Relaxed structures: I4/mmm Ba2ZnN2(001) on Pm-3m BaSnO3(100)

1 cell of Ba2ZnN2(001) on 1 of BaSnO3(100), with [100] along [010]; the film is strained by −0.5% and −0.5% in the plane and +0.6% along its normal. The learned potential PET-MAD placed the film on the substrate, for up to three pairs of terminations. DFT then relaxed up to 6 Å on each side of the interface, with the rest of the substrate held and the rest of the film rigid, and the same atoms of each slab alone.

The interface (13 Ba, 8 N, 15 O, 5 Sn and 4 Zn atoms), relaxed in r2SCAN+rVV10:
45
Lattice="4.1233 0 0 0 4.1233 0 0 0 57.6" pbc="T T F"
O 2.059 2.06 6.787
Ba 0.001 4.122 6.911
O 0 2.06 8.847
Sn 2.061 2.059 8.826
O 2.062 4.122 8.847
O 2.061 2.062 10.896
Ba 4.121 4.12 10.925
O 2.062 0 12.96
O 0 2.062 12.96
Sn 2.062 2.062 12.96
Ba 0 0 15.021
O 2.062 2.062 15.021
O 2.062 0 17.083
O 0 2.062 17.083
Sn 2.062 2.062 17.083
Ba 0 0 19.145
O 2.062 2.062 19.145
O 2.063 0.001 21.198
O 0.001 2.062 21.198
Sn 2.063 2.062 21.206
Ba 0.002 0.001 23.228
O 2.063 2.063 23.267
O 2.065 0.002 25.279
O 0.003 2.063 25.279
Sn 2.065 2.063 25.352
Ba 0.005 0.002 27.174
N 2.056 2.064 27.49
Zn 2.088 2.063 29.279
N 2.106 2.063 31.089
Ba 0.039 0.002 31.262
Ba 2.103 2.062 33.711
N 0.041 0.001 33.907
Zn 0.041 0.001 35.733
N 0.041 0.001 37.558
Ba 2.103 2.062 37.754
Ba 0.041 0.001 40.21
N 2.103 2.062 40.405
Zn 2.103 2.062 42.231
N 2.103 2.062 44.056
Ba 0.041 0.001 44.252
Ba 2.1 2.062 46.691
N 0.037 0.007 46.84
Zn 0.044 0.001 48.657
N 0.051 4.121 50.462
Ba 2.113 2.061 50.862

The strained slab of I4/mmm Ba2ZnN2(001) alone (8 Ba, 8 N and 4 Zn atoms), relaxed in r2SCAN+rVV10:
20
Lattice="4.1233 0 0 0 4.1233 0 0 0 38.4" pbc="T T F"
Ba 4.038 4.073 7.375
N 1.647 1.989 7.708
Zn 1.993 2.035 9.488
N 2.183 2.065 11.297
Ba 0.035 4.118 11.477
Ba 2.113 2.063 13.923
N 0.052 0.001 14.119
Zn 0.052 0.001 15.944
N 0.052 0.001 17.77
Ba 2.113 2.063 17.965
Ba 0.052 0.001 20.422
N 2.114 2.063 20.617
Zn 2.113 2.063 22.443
N 2.114 2.063 24.268
Ba 0.052 0.001 24.464
Ba 2.111 2.062 26.902
N 0.048 0.007 27.052
Zn 0.055 0.001 28.869
N 0.062 4.122 30.674
Ba 2.124 2.061 31.073
